Relaxed crystal structures

Rh (P4132), relaxed in r2SCAN:
{"group": "P4_132", "cell": {"a": 6.563}, "sites": [["Rh", "8c", 0.0572, 0.0572, 0.0572], ["Rh", "12d", 0.125, 0.199, 0.449]]}

Rh (P63/mmc), relaxed in r2SCAN:
{"group": "P6_3/mmc", "cell": {"a": 2.688, "c": 13.17}, "sites": [["Rh", "2b", 0, 0, 0.25], ["Rh", "4f", "1/3", "2/3", 0.0826]]}

Rh (Cmcm), relaxed in r2SCAN:
{"group": "Cmcm", "cell": {"a": 2.682, "b": 8.858, "c": 11.731}, "sites": [["Rh", "8f", 0, 0.1364, 0.0518], ["Rh", "8f", 0, 0.4089, 0.142], ["Rh", "4c", 0, 0.6824, 0.25]]}

Rh (P63/mmc), relaxed in r2SCAN:
{"group": "P6_3/mmc", "cell": {"a": 2.689, "c": 8.776}, "sites": [["Rh", "2a", 0, 0, 0], ["Rh", "2c", "1/3", "2/3", 0.25]]}
